Relaxed crystal structures

La6ZnSb15 (Imm2), relaxed in r2SCAN+rVV10:
{"group": "Imm2", "cell": {"a": 4.317, "b": 19.57, "c": 15.58}, "sites": [["La", "4d", 0, 0.1327, 0], ["La", "4d", 0, 0.137, 0.2736], ["La", "4d", 0, 0.3261, 0.1325], ["Zn", "2a", 0, 0, 0.8784], ["Sb", "2a", 0, 0, 0.1468], ["Sb", "2b", 0, 0.5, 0.0232], ["Sb", "2b", 0, 0.5, 0.2066], ["Sb", "2b", 0, 0.5, 0.4838], ["Sb", "2b", 0, 0.5, 0.7798], ["Sb", "4d", 0, 0.1075, 0.7749], ["Sb", "4d", 0, 0.108, 0.4849], ["Sb", "4d", 0, 0.296, 0.9205], ["Sb", "4d", 0, 0.2993, 0.6353], ["Sb", "4d", 0, 0.3015, 0.3492]]}

CsAsTe2 (P21/c), relaxed in r2SCAN+rVV10:
{"group": "P2_1/c", "cell": {"a": 7.657, "b": 10.553, "c": 7.749, "beta": 102.29}, "sites": [["Cs", "4e", 0.1886, 0.0635, 0.2784], ["As", "4e", 0.4104, 0.6653, 0.3683], ["Te", "4e", 0.1813, 0.7434, 0.0413], ["Te", "4e", 0.3254, 0.072, 0.801]]}

AgTa2Te4 (Pm), relaxed in r2SCAN+rVV10:
{"group": "Pm", "cell": {"a": 6.666, "b": 3.585, "c": 7.857, "beta": 106.95}, "sites": [["Ag", "1a", 0, 0, 0], ["Ta", "1a", 0.2698, 0, 0.4636], ["Ta", "1b", 0.6233, 0.5, 0.4456], ["Te", "1a", 0.4418, 0, 0.1758], ["Te", "1a", 0.9407, 0, 0.6458], ["Te", "1b", 0.4638, 0.5, 0.7323], ["Te", "1b", 0.948, 0.5, 0.2656]]}

AgTa2Te4 (C2/m), relaxed in r2SCAN+rVV10:
{"group": "I2/m", "cell": {"a": 6.67, "b": 3.578, "c": 14.723, "beta": 91.76}, "sites": [["Ag", "2a", 0, 0, 0], ["Ta", "4i", 0.9298, 0, 0.2547], ["Te", "4i", 0.3275, 0, 0.3487], ["Te", "4i", 0.3468, 0, 0.8921]]}

Zn3As2 (P42/nmc), relaxed in r2SCAN+rVV10:
{"group": "P4_2/nmc", "origin": 1, "cell": {"a": 8.279, "c": 11.671}, "sites": [["Zn", "8g", 0, 0.2225, 0.1122], ["Zn", "8g", 0, 0.2789, 0.3861], ["Zn", "8g", 0, 0.2477, 0.6436], ["As", "4c", 0, 0, 0.249], ["As", "4d", 0, 0.5, 0.2464], ["As", "8f", 0.2509, 0.2509, 0]]}

LaZn3As3 (Pnma), relaxed in r2SCANh:
{"group": "Pnma", "cell": {"a": 12.602, "b": 4.097, "c": 11.577}, "sites": [["La", "4c", 0.1623, 0.25, 0.0601], ["Zn", "4c", 0.0517, 0.25, 0.7651], ["Zn", "4c", 0.2207, 0.25, 0.3479], ["Zn", "4c", 0.4336, 0.25, 0.9633], ["As", "4c", 0.1379, 0.25, 0.5658], ["As", "4c", 0.3547, 0.25, 0.7628], ["As", "4c", 0.4137, 0.25, 0.3821]]}
